Relaxed structures from a DFT study of an O vacancy holding one H in amorphous InGaZnO4 of low density (4.75 g/cm³)

They can include metastable forms and reference structures, such as a clean host or a free molecule. Learned potentials proposed many of the starting structures, and made any amorphous part.

A periodic cell (Ga24HIn24O95Zn24, charge -1), relaxed in HSE06:
168
Lattice="13.7735 0 0 0 13.7735 0 0 0 13.7735" pbc="T T T"
O 8.647 8.429 0.02
O 3.49 9.883 0.005
O 0.895 12.261 0.083
Ga 13.119 1.536 0.224
O 11.901 0.168 0.268
O 2.582 7.085 0.381
O 5.71 7.775 0.397
O 8.586 2.221 0.471
O 5.391 2.806 0.58
O 9.909 5.404 0.626
Ga 1.886 10.805 0.595
Ga 2.565 5.251 0.724
In 10.584 8.928 0.688
Zn 4.681 1.034 0.823
Ga 7.478 7.181 0.829
Zn 12.416 12.143 0.794
O 2.952 0.306 1.026
O 6.765 10.839 0.959
Zn 6.964 12.697 0.985
O 12.386 4.891 1.358
O 7.257 5.377 1.486
In 4.087 7.7 1.687
Zn 5.617 4.2 1.901
O 4.039 5.345 1.917
O 8.675 13.357 1.854
O 13.323 2.093 1.951
O 5.981 0.336 2.137
Ga 10.934 5.792 2.114
O 1.49 4.622 2.162
O 11.079 7.586 2.313
O 9.852 10.097 2.287
O 2.327 11.373 2.295
In 7.856 1.395 2.351
Ga 13.581 3.898 2.352
Zn 7.716 9.985 2.385
O 7.64 8.015 2.6
O 11.829 12.563 2.623
O 4.798 9.474 2.841
In 2.374 13.559 2.909
Zn 12.7 0.436 3.068
O 7.104 3.168 3.077
In 9.883 12.074 3.058
Zn 8.123 4.859 3.229
Ga 3.729 10.872 3.326
O 10.045 4.956 3.514
O 3.204 7.41 3.527
Zn 10.089 8.587 3.539
O 3.674 1.405 3.718
In 2.645 5.445 3.712
Ga 5.2 0.358 3.81
O 0.644 13.771 3.862
O 8.119 11.046 4.038
O 4.115 12.601 3.955
O 13.01 4.16 4.063
O 9.521 2.148 4.415
Ga 7.534 7.581 4.404
O 6.99 5.863 4.508
O 6.82 0.62 4.619
In 11.124 3.534 4.595
O 3.97 4.146 4.689
O 12.116 1.244 4.835
In 4.416 8.584 4.753
Zn 7.644 2.449 4.926
Zn 7.675 12.732 5.048
O 9.665 12.993 4.986
O 9.093 8.305 5.063
O 3.308 10.294 5.074
Ga 3.242 2.51 5.159
Ga 10.419 0.783 5.387
O 1.457 5.746 5.411
O 1.438 2.588 5.52
O 6.468 8.674 5.558
In 0.336 0.791 5.763
In 5.551 4.97 5.754
In 0.208 4.231 6.019
In 8.243 10.06 5.991
Zn 3.227 11.938 5.995
O 4.443 7.029 6.092
O 6.674 3.319 6.193
O 6.919 11.64 6.45
O 11.925 3.812 6.499
O 1.89 13.326 6.455
O 4.05 1.646 6.552
Zn 2.708 6.42 6.673
O 10.26 1.375 7.15
Zn 5.808 2.024 7.268
Ga 3.124 0.391 7.543
In 5.893 7.76 7.455
O 4.267 12.689 7.481
O 13.316 1.504 7.612
O 6.855 0.464 7.732
Ga 11.707 2.426 7.718
O 3.517 4.837 7.672
O 6.071 5.575 7.658
O 9.377 9.966 7.671
Ga 6.087 12.574 7.766
Zn 8.717 0.632 8.073
O 0.655 4.278 8.19
O 2.212 7.16 8.43
O 7.706 7.49 8.365
Zn 0.872 2.248 8.853
Ga 2.132 5.227 8.924
Ga 7.409 5.769 8.93
O 5.057 8.998 8.868
O 2.445 1.162 9.033
O 5.619 2.934 9.004
Ga 4.84 4.611 9.023
Zn 9.036 8.641 9.053
O 12.667 6.838 9.237
H 6.249 11.743 9.151
O 9.223 12.934 9.247
In 10.327 11.087 9.32
O 11.485 3.198 9.397
O 8.827 4.909 9.517
Zn 3.495 8.234 9.646
In 13.078 4.825 9.841
In 0.608 7.864 9.776
O 8.356 1.722 9.894
O 5.964 5.694 10.139
Ga 6.503 1.911 10.205
Zn 9.608 3.28 10.177
O 3.322 4.443 10.17
In 6.3 10.123 10.164
O 8.343 10.003 10.411
O 5.417 0.414 10.491
O 1.199 5.877 10.538
Zn 3.482 1.055 10.612
O 0.226 2.908 10.617
O 2.053 9.097 10.597
Ga 9.277 0.203 10.694
O 9.581 7.559 10.749
Zn 12.297 2.119 11.003
In 11.615 7.47 11.022
O 13.062 8.991 11.039
O 10.865 0.938 11.225
Zn 8.979 5.771 11.281
O 3.66 7.166 11.421
O 12.017 5.462 11.495
Ga 2.831 5.456 11.635
O 6.315 8.653 11.742
O 5.47 11.233 11.748
O 6.51 2.771 11.872
Zn 8.388 8.728 11.905
Ga 5.029 12.987 11.881
O 3.184 13.258 11.928
In 5.67 6.63 12.01
O 3.449 2.291 12.082
Zn 1.568 2.858 12.1
O 9.589 4.007 12.065
O 8.634 0.087 12.402
Ga 4.867 3.279 12.639
In 2.426 8.498 12.563
O 4.451 5.049 12.735
O 7.575 6.056 12.71
Ga 12.976 9.382 12.836
O 0.825 1.27 12.984
Zn 7.217 1.308 12.954
O 11.951 2.629 13.038
O 1.819 4.596 12.971
O 11.795 7.928 13.12
In 11.438 4.633 13.212
In 10.255 1.119 13.27
Ga 1.99 13.635 13.275
In 5.601 9.861 13.38
O 5.886 13.699 13.359
O 0.864 9.425 13.63
In 8.259 4.281 13.697
O 11.88 10.525 13.761

A periodic cell (Ga24HIn24O95Zn24, charge +1), relaxed in r2SCAN:
168
Lattice="13.7735 0 0 0 13.7735 0 0 0 13.7735" pbc="T T T"
O 8.63 8.477 0.007
O 3.501 9.768 0.119
Ga 13.125 1.534 0.2
O 0.913 12.262 0.219
O 11.95 0.129 0.314
O 2.584 7.026 0.328
O 8.637 2.182 0.387
O 5.729 7.743 0.395
O 5.517 2.796 0.5
O 9.916 5.433 0.587
Ga 2.633 5.187 0.669
In 10.603 8.925 0.657
Ga 1.912 10.766 0.675
Ga 7.511 7.149 0.803
Zn 12.589 12.116 0.797
Zn 4.773 1.068 0.898
O 3.061 0.272 1.036
O 6.793 10.867 0.962
Zn 6.997 12.721 1.036
O 12.407 4.853 1.308
O 7.28 5.353 1.479
In 4.045 7.752 1.637
O 8.777 13.344 1.778
O 13.354 2.079 1.928
Zn 5.636 4.175 1.877
O 4.084 5.334 1.892
O 1.553 4.568 2.114
Ga 10.963 5.757 2.077
O 6.128 0.38 2.212
In 8.058 1.446 2.313
Ga 13.632 3.889 2.3
O 11.127 7.555 2.26
Zn 7.731 9.946 2.339
O 9.848 10.054 2.298
O 2.414 11.353 2.356
O 7.703 7.983 2.58
O 11.951 12.502 2.629
O 4.888 9.477 2.84
In 2.423 13.542 2.925
Zn 12.743 0.433 2.994
In 9.985 12.044 2.962
O 7.094 3.141 3.054
Zn 8.142 4.815 3.211
Ga 3.857 10.898 3.37
O 10.061 4.891 3.46
O 3.175 7.44 3.483
Zn 10.107 8.483 3.485
O 3.716 1.426 3.656
In 2.69 5.436 3.661
O 0.663 13.767 3.847
Ga 5.253 0.399 3.854
O 13.043 4.175 4.002
O 8.049 11.039 4.003
O 4.195 12.628 4.002
O 9.459 2.03 4.196
Ga 7.551 7.505 4.366
In 11.17 3.448 4.495
O 7.005 5.803 4.494
O 12.088 1.282 4.74
O 4.017 4.128 4.657
In 4.447 8.537 4.713
O 6.742 0.587 4.899
Zn 7.626 2.426 4.878
Zn 7.733 12.753 4.905
O 9.704 12.912 4.925
O 9.15 8.199 5.034
Ga 3.244 2.511 5.103
O 3.516 10.333 5.154
Ga 10.403 0.747 5.27
O 1.496 5.739 5.361
O 1.452 2.578 5.5
O 6.527 8.658 5.537
In 0.354 0.779 5.735
In 5.571 4.926 5.776
In 8.308 9.955 5.816
In 0.211 4.245 5.956
O 4.478 6.985 6.052
Zn 3.292 11.957 6.067
O 6.773 3.299 6.23
O 11.922 3.808 6.423
O 1.954 13.311 6.436
O 4.061 1.615 6.482
Zn 2.727 6.402 6.632
H 6.251 11.642 6.599
O 7.215 11.727 6.596
O 10.201 1.469 6.99
Zn 5.779 2.019 7.198
In 5.894 7.74 7.436
Ga 3.121 0.433 7.543
O 13.297 1.48 7.559
Ga 11.7 2.437 7.64
O 3.54 4.832 7.641
O 6.108 5.572 7.671
O 9.156 10.02 7.686
O 4.316 12.753 7.689
Zn 8.697 0.917 8.013
O 0.641 4.265 8.142
O 6.782 0.641 8.214
O 2.186 7.13 8.381
O 7.662 7.558 8.456
In 8.173 11.505 8.744
Zn 0.838 2.266 8.803
O 4.933 8.983 8.787
Ga 5.786 12.898 8.81
Ga 2.12 5.204 8.88
O 2.416 1.196 9.02
O 5.537 2.909 8.957
Ga 4.832 4.602 9.028
Ga 7.413 5.801 8.97
Zn 9.04 8.676 9.11
O 9.368 13.104 9.058
O 12.632 6.853 9.208
O 11.491 3.167 9.345
O 8.918 5.059 9.517
Zn 3.444 8.13 9.615
In 0.583 7.876 9.742
In 13.064 4.822 9.797
O 8.491 1.83 9.859
Ga 6.557 1.837 9.999
Zn 9.668 3.411 10.15
O 3.291 4.41 10.144
O 5.972 5.64 10.172
In 6.023 10.061 10.197
O 5.357 0.186 10.389
O 8.154 10.081 10.355
O 1.174 5.872 10.504
Ga 9.402 0.283 10.598
Zn 3.362 0.998 10.628
O 0.229 2.904 10.586
O 2.055 9.077 10.583
O 9.578 7.704 10.769
Zn 12.328 2.078 10.961
In 11.63 7.461 11.026
O 13.033 9.042 10.998
O 11.024 0.778 11.215
Zn 8.996 5.858 11.309
O 11.949 5.431 11.431
O 3.657 7.123 11.389
Ga 2.787 5.426 11.605
O 6.454 2.593 11.71
O 6.288 8.632 11.737
O 5.331 11.181 11.815
Zn 8.315 8.772 11.905
O 3.122 13.221 11.943
O 9.572 4.047 12.034
In 5.643 6.588 12.043
Ga 4.945 12.944 11.992
O 3.445 2.221 12.076
Zn 1.566 2.833 12.065
O 8.654 0.068 12.26
Ga 4.891 3.212 12.56
In 2.414 8.466 12.55
O 4.424 4.977 12.726
O 7.589 6.084 12.716
Ga 12.99 9.401 12.81
Zn 7.251 1.272 12.88
O 1.791 4.556 12.94
O 0.842 1.251 12.976
O 11.939 2.584 12.989
O 11.835 7.915 13.104
In 10.294 0.994 13.247
In 11.442 4.597 13.181
Ga 1.998 13.639 13.347
In 5.612 9.823 13.447
O 5.9 13.687 13.374
O 0.877 9.45 13.614
In 8.276 4.266 13.691
O 11.9 10.537 13.758

A periodic cell (Ga24HIn24O95Zn24, charge +1), relaxed in HSE06:
168
Lattice="13.7735 0 0 0 13.7735 0 0 0 13.7735" pbc="T T T"
O 8.652 8.467 0.011
O 3.488 9.798 0.088
Ga 13.114 1.534 0.211
O 0.905 12.255 0.191
O 11.931 0.14 0.296
O 2.573 7.05 0.347
O 8.637 2.19 0.364
O 5.72 7.752 0.408
O 5.495 2.789 0.476
O 9.94 5.413 0.595
Ga 2.566 5.22 0.707
In 10.615 8.925 0.663
Ga 1.894 10.765 0.665
Ga 7.503 7.164 0.799
Zn 12.568 12.123 0.777
Zn 4.758 1.055 0.868
O 3.037 0.275 1.041
O 6.785 10.847 0.961
Zn 6.983 12.703 1.035
O 12.414 4.855 1.317
O 7.285 5.354 1.454
In 4.05 7.719 1.652
Zn 5.63 4.198 1.802
O 8.749 13.339 1.821
O 13.346 2.076 1.935
O 4.053 5.326 1.882
O 1.518 4.589 2.147
Ga 10.976 5.763 2.083
O 6.108 0.382 2.185
In 8.024 1.439 2.268
Ga 13.609 3.879 2.327
O 11.136 7.56 2.259
Zn 7.767 9.95 2.331
O 9.878 10.068 2.301
O 2.37 11.345 2.351
O 7.694 7.987 2.574
O 11.948 12.514 2.614
O 4.826 9.467 2.845
In 2.427 13.541 2.927
Zn 12.763 0.425 3.036
O 7.134 3.13 3.028
In 9.998 12.056 2.973
Zn 8.147 4.819 3.195
Ga 3.804 10.89 3.37
O 10.069 4.915 3.468
O 3.194 7.407 3.495
Zn 10.157 8.512 3.503
O 3.717 1.416 3.685
In 2.674 5.428 3.685
Ga 5.248 0.38 3.831
O 0.693 -0.001 3.873
O 4.186 12.617 3.947
O 13.024 4.153 4.026
O 8.084 11.025 4.012
O 9.506 2.063 4.256
Ga 7.558 7.515 4.355
In 11.147 3.482 4.534
O 7.005 5.815 4.473
O 3.993 4.133 4.686
In 4.433 8.543 4.715
O 12.122 1.252 4.785
O 6.749 0.568 4.852
Zn 7.632 2.402 4.855
Zn 7.758 12.745 4.909
O 9.723 12.932 4.917
O 9.154 8.205 5.022
Ga 3.242 2.502 5.123
O 3.48 10.325 5.156
Ga 10.431 0.755 5.297
O 1.48 5.731 5.375
O 1.448 2.572 5.522
O 6.526 8.655 5.526
In 5.584 4.934 5.741
In 0.354 0.774 5.757
In 8.307 9.944 5.815
In 0.211 4.236 5.974
O 4.467 7.014 6.059
Zn 3.226 11.896 6.138
O 6.743 3.288 6.179
O 11.927 3.808 6.443
O 4.042 1.608 6.51
O 1.925 13.285 6.478
Zn 2.716 6.418 6.64
H 6.256 11.646 6.594
O 7.217 11.719 6.586
O 10.222 1.45 7.024
Zn 5.767 2.041 7.2
In 5.893 7.742 7.427
Ga 3.111 0.413 7.555
O 13.304 1.484 7.578
O 6.111 5.577 7.626
Ga 11.71 2.434 7.659
O 3.531 4.868 7.66
O 9.161 10.028 7.67
O 4.302 12.73 7.704
Zn 8.707 0.896 8.037
O 6.773 0.648 8.217
O 0.646 4.277 8.159
O 2.166 7.152 8.388
O 7.689 7.545 8.382
In 8.172 11.486 8.74
Zn 0.847 2.271 8.819
O 4.959 8.964 8.808
Ga 5.786 12.894 8.804
Ga 2.119 5.225 8.896
Ga 7.42 5.801 8.914
O 2.412 1.179 9.028
O 5.567 2.943 8.951
Ga 4.832 4.622 9.019
Zn 9.048 8.661 9.085
O 9.355 13.078 9.077
O 12.639 6.847 9.227
O 11.5 3.176 9.356
O 8.894 5.042 9.501
Zn 3.432 8.146 9.618
In 13.084 4.829 9.817
In 0.578 7.878 9.75
O 8.495 1.81 9.87
Ga 6.557 1.83 9.978
Zn 9.663 3.407 10.14
O 3.304 4.437 10.146
O 5.975 5.701 10.116
In 6.035 10.046 10.211
O 8.152 10.058 10.333
O 5.353 0.169 10.382
O 1.19 5.886 10.516
Ga 9.413 0.265 10.605
Zn 3.356 0.975 10.635
O 0.236 2.917 10.599
O 2.04 9.072 10.596
O 9.594 7.694 10.753
Zn 12.333 2.087 10.961
In 11.635 7.456 11.032
O 13.017 9.042 10.989
O 11.026 0.784 11.208
Zn 8.989 5.854 11.284
O 3.666 7.147 11.412
O 11.99 5.442 11.458
Ga 2.825 5.439 11.616
O 6.443 2.565 11.689
O 6.303 8.636 11.76
O 5.334 11.168 11.808
Zn 8.335 8.761 11.904
O 9.587 4.064 12.027
In 5.665 6.594 12.007
Ga 4.945 12.928 11.982
O 3.125 13.217 11.96
O 3.441 2.228 12.058
Zn 1.568 2.842 12.085
O 8.677 0.062 12.269
Ga 4.893 3.209 12.534
In 2.414 8.478 12.557
O 4.481 4.981 12.67
O 7.593 6.086 12.704
Ga 12.982 9.408 12.797
Zn 7.254 1.259 12.856
O 1.831 4.571 12.948
O 0.837 1.26 12.997
O 11.936 2.592 12.999
O 11.83 7.929 13.097
In 10.302 1.017 13.225
In 11.459 4.602 13.186
Ga 1.984 13.637 13.348
O 5.903 13.672 13.357
In 5.593 9.82 13.454
O 0.866 9.446 13.604
In 8.307 4.284 13.681
O 11.887 10.536 13.742

A periodic cell (Ga24HIn24O95Zn24, charge +1), relaxed in r2SCAN:
168
Lattice="13.7735 0 0 0 13.7735 0 0 0 13.7735" pbc="T T T"
O 0.913 12.285 0.11
Ga 13.156 1.544 0.209
O 11.962 0.15 0.285
O 2.579 7.08 0.313
O 5.721 7.791 0.305
O 8.651 2.216 0.481
O 9.874 5.425 0.577
In 10.548 8.941 0.646
Ga 1.897 10.796 0.586
O 5.372 2.837 0.658
Ga 2.597 5.248 0.674
Ga 7.493 7.166 0.755
Zn 12.495 12.122 0.789
Zn 4.737 1.086 1.039
O 6.732 10.881 0.989
O 3.037 0.264 1.053
Zn 6.966 12.723 1.134
O 12.376 4.872 1.321
O 7.25 5.356 1.467
In 4.083 7.713 1.622
O 8.752 13.349 1.826
O 13.335 2.089 1.941
O 4.064 5.379 1.893
Zn 5.617 4.213 2.002
O 1.523 4.595 2.104
Ga 10.915 5.764 2.071
O 11.056 7.564 2.244
O 6.122 0.384 2.301
Ga 13.604 3.905 2.307
O 9.772 10.064 2.299
O 2.359 11.341 2.288
In 8.065 1.445 2.402
Zn 7.632 9.959 2.396
O 7.632 7.979 2.55
O 11.872 12.521 2.614
O 4.877 9.435 2.806
In 2.388 13.507 2.931
Zn 12.693 0.433 2.997
In 9.917 12.032 3.025
O 7.065 3.137 3.127
Zn 8.127 4.801 3.205
Ga 3.785 10.827 3.287
O 10.04 4.872 3.456
O 3.137 7.433 3.452
Zn 10.031 8.49 3.47
O 3.703 1.344 3.728
In 2.667 5.434 3.666
O 0.617 13.754 3.83
Ga 5.238 0.305 3.933
O 13.023 4.161 4.015
O 4.153 12.544 3.958
O 8 11.016 4.09
O 9.406 2.021 4.25
Ga 7.48 7.473 4.334
In 11.146 3.439 4.505
O 6.941 5.765 4.474
O 3.999 4.085 4.62
In 4.394 8.512 4.701
O 12.043 1.279 4.756
Zn 7.549 2.374 4.945
O 6.713 0.499 4.996
O 9.082 8.135 5.008
O 3.335 10.244 5.033
O 9.696 12.895 4.986
Ga 3.242 2.478 5.14
Zn 7.724 12.671 5.151
Ga 10.363 0.745 5.316
O 1.476 5.715 5.365
O 1.441 2.555 5.509
O 6.476 8.636 5.515
In 0.329 0.764 5.726
In 5.531 4.866 5.784
In 8.277 9.873 5.873
Zn 3.203 11.884 5.931
In 0.197 4.217 5.964
O 4.454 6.94 6.021
O 6.691 3.22 6.313
O 11.904 3.777 6.436
O 1.908 13.285 6.402
O 4.052 1.629 6.557
Zn 2.706 6.393 6.625
O 7.438 11.647 6.881
O 10.143 1.449 7.045
Zn 5.786 1.892 7.339
In 5.857 7.723 7.417
O 4.304 12.617 7.401
Ga 3.141 0.33 7.497
O 13.286 1.453 7.568
Ga 11.681 2.4 7.648
O 3.545 4.8 7.623
O 9.508 9.789 7.575
O 6.088 5.552 7.661
Zn 8.566 0.87 8.013
Ga 6.02 12.322 8.013
O 6.705 0.335 8.13
O 0.661 4.234 8.142
O 7.71 7.514 8.303
O 2.184 7.117 8.369
In 8.788 11.365 8.638
Zn 0.875 2.216 8.781
O 4.961 8.96 8.774
Ga 2.131 5.2 8.87
Ga 7.428 5.802 8.916
O 2.462 1.111 8.999
Ga 4.846 4.635 9.009
Zn 9.121 8.524 9.031
O 5.617 2.94 9.05
O 9.415 13.187 9.115
O 12.628 6.826 9.204
O 11.527 3.16 9.347
O 8.89 5.019 9.518
Zn 3.445 8.193 9.582
In 0.573 7.865 9.724
H 5.899 0.141 9.782
In 13.093 4.804 9.793
O 8.437 1.884 9.855
In 6.094 10.3 10.021
Zn 9.753 3.428 10.149
O 3.321 4.444 10.138
O 6.007 5.665 10.156
O 8.268 10.078 10.2
Ga 6.666 2.255 10.318
O 1.181 5.866 10.495
O 2.024 9.095 10.537
Ga 9.355 0.36 10.648
O 5.603 0.54 10.633
Zn 3.382 1.124 10.621
O 0.278 2.873 10.57
O 9.572 7.656 10.746
Zn 12.37 2.087 10.984
In 11.627 7.426 11.032
O 13.007 9.02 10.991
O 10.98 0.875 11.232
Zn 8.961 5.839 11.305
O 11.964 5.399 11.429
O 3.652 7.17 11.351
Ga 2.81 5.467 11.597
O 6.301 8.762 11.607
Zn 8.303 8.798 11.817
O 5.484 11.325 11.786
O 3.205 13.334 11.919
O 6.598 2.9 12.034
O 9.568 4.029 12.034
In 5.652 6.697 11.98
O 3.506 2.319 12.071
Zn 1.587 2.874 12.076
Ga 5.01 13.032 12.065
O 8.634 0.161 12.308
In 2.414 8.505 12.512
Ga 4.861 3.33 12.733
O 4.427 5.093 12.742
O 7.569 6.118 12.699
Ga 12.962 9.386 12.805
O 1.805 4.595 12.93
O 0.879 1.293 12.983
Zn 7.252 1.311 13.046
O 11.978 2.612 13.003
O 11.797 7.912 13.105
In 11.42 4.611 13.191
In 10.304 1.076 13.279
Ga 2.025 13.661 13.323
In 5.625 9.886 13.356
O 5.899 13.769 13.481
O 0.857 9.452 13.579
In 8.212 4.268 13.654
O 8.601 8.503 13.716
O 11.868 10.532 13.745
O 3.498 9.873 13.76

A periodic cell (Ga24HIn24O95Zn24, charge +1), relaxed in HSE06:
168
Lattice="13.7735 0 0 0 13.7735 0 0 0 13.7735" pbc="T T T"
O 0.918 12.286 0.081
Ga 13.145 1.542 0.211
O 11.944 0.159 0.269
O 2.582 7.102 0.33
O 5.715 7.797 0.316
O 8.658 2.22 0.471
O 5.352 2.833 0.63
O 9.902 5.406 0.581
Ga 1.888 10.804 0.572
Ga 2.551 5.276 0.701
In 10.562 8.931 0.655
Ga 7.486 7.176 0.752
Zn 12.456 12.125 0.776
Zn 4.735 1.077 1.021
O 6.735 10.865 0.986
O 3.021 0.276 1.063
Zn 6.962 12.711 1.133
O 12.388 4.869 1.322
O 7.264 5.354 1.451
In 4.094 7.681 1.637
O 13.329 2.087 1.939
Zn 5.622 4.222 1.94
O 4.044 5.367 1.884
O 8.736 13.339 1.864
O 1.502 4.611 2.128
Ga 10.932 5.758 2.076
O 11.069 7.557 2.248
O 6.112 0.383 2.288
Ga 13.594 3.895 2.323
O 9.807 10.066 2.31
O 2.328 11.344 2.281
In 8.062 1.438 2.383
Zn 7.675 9.955 2.382
O 7.619 7.979 2.546
O 11.864 12.533 2.607
O 4.818 9.428 2.807
In 2.39 13.511 2.934
Zn 12.708 0.429 3.027
In 9.927 12.036 3.038
O 7.091 3.123 3.105
Zn 8.132 4.796 3.201
Ga 3.736 10.819 3.29
O 10.053 4.869 3.455
O 3.167 7.396 3.467
Zn 10.093 8.509 3.497
In 2.66 5.421 3.685
O 3.702 1.333 3.757
Ga 5.232 0.285 3.918
O 4.134 12.534 3.938
O 0.638 13.764 3.852
O 13.014 4.142 4.028
O 8.03 11.001 4.098
O 9.425 2.027 4.267
Ga 7.491 7.481 4.327
In 11.138 3.446 4.524
O 6.952 5.774 4.466
O 3.98 4.09 4.654
In 4.388 8.518 4.702
O 12.055 1.269 4.78
Zn 7.537 2.349 4.926
O 6.712 0.475 4.967
O 9.089 8.142 4.998
O 3.309 10.232 5.037
O 9.709 12.902 4.985
Ga 3.239 2.47 5.162
Zn 7.741 12.658 5.154
Ga 10.374 0.748 5.328
O 1.466 5.708 5.374
O 1.435 2.552 5.528
O 6.48 8.634 5.508
In 0.331 0.763 5.744
In 5.547 4.875 5.761
In 8.28 9.864 5.872
In 0.196 4.215 5.974
O 4.451 6.97 6.031
Zn 3.162 11.851 5.969
O 6.665 3.211 6.277
O 11.907 3.774 6.44
O 1.88 13.264 6.434
O 4.027 1.617 6.585
Zn 2.701 6.407 6.63
O 7.438 11.636 6.886
O 10.151 1.438 7.059
Zn 5.769 1.905 7.34
In 5.857 7.729 7.413
O 4.289 12.598 7.415
Ga 3.125 0.307 7.511
O 13.283 1.454 7.575
O 3.535 4.833 7.64
O 6.085 5.557 7.631
O 9.514 9.796 7.559
Ga 11.683 2.401 7.655
Zn 8.57 0.852 8.031
Ga 6.016 12.318 8.008
O 6.695 0.334 8.121
O 0.66 4.246 8.153
O 7.724 7.505 8.254
O 2.163 7.136 8.373
In 8.786 11.35 8.631
Zn 0.872 2.219 8.791
O 4.982 8.944 8.793
Ga 2.127 5.221 8.882
Ga 7.427 5.804 8.878
O 2.448 1.091 9.008
O 5.635 2.967 9.045
Ga 4.844 4.654 9.004
Zn 9.124 8.512 9.013
O 9.402 13.16 9.128
O 12.631 6.824 9.223
O 11.527 3.169 9.348
O 8.865 5.011 9.509
Zn 3.432 8.21 9.582
In 0.566 7.869 9.731
H 5.898 0.133 9.77
In 13.106 4.814 9.806
O 8.437 1.867 9.862
In 6.103 10.3 10.027
Zn 9.742 3.431 10.136
O 3.33 4.475 10.138
O 6.005 5.718 10.116
O 8.269 10.064 10.18
Ga 6.662 2.24 10.303
O 1.189 5.88 10.502
O 2.007 9.091 10.549
O 5.604 0.529 10.618
Zn 3.372 1.099 10.629
O 0.275 2.887 10.577
Ga 9.361 0.343 10.65
O 9.587 7.652 10.737
Zn 12.366 2.094 10.976
In 11.632 7.423 11.041
O 12.992 9.021 10.986
O 10.98 0.876 11.222
Zn 8.953 5.84 11.289
O 11.993 5.408 11.448
O 3.658 7.196 11.372
Ga 2.838 5.486 11.604
O 6.315 8.77 11.628
Zn 8.319 8.795 11.819
O 5.488 11.319 11.786
O 3.218 13.338 11.938
O 3.497 2.335 12.045
O 6.589 2.88 12.011
O 9.577 4.044 12.028
In 5.665 6.708 11.958
Zn 1.584 2.89 12.089
Ga 5.019 13.023 12.059
O 8.651 0.161 12.313
In 2.418 8.521 12.518
Ga 4.859 3.334 12.706
O 4.469 5.101 12.698
O 7.57 6.119 12.695
Ga 12.96 9.391 12.797
O 1.836 4.615 12.936
O 0.878 1.306 13.001
Zn 7.257 1.314 13.032
O 11.969 2.615 13.007
O 11.8 7.92 13.103
In 11.438 4.612 13.192
In 10.309 1.093 13.257
Ga 2.02 13.669 13.327
In 5.613 9.886 13.361
O 5.908 13.762 13.469
O 0.853 9.454 13.571
In 8.246 4.284 13.653
O 8.625 8.492 13.723
O 3.49 9.91 13.723
O 11.855 10.525 13.736
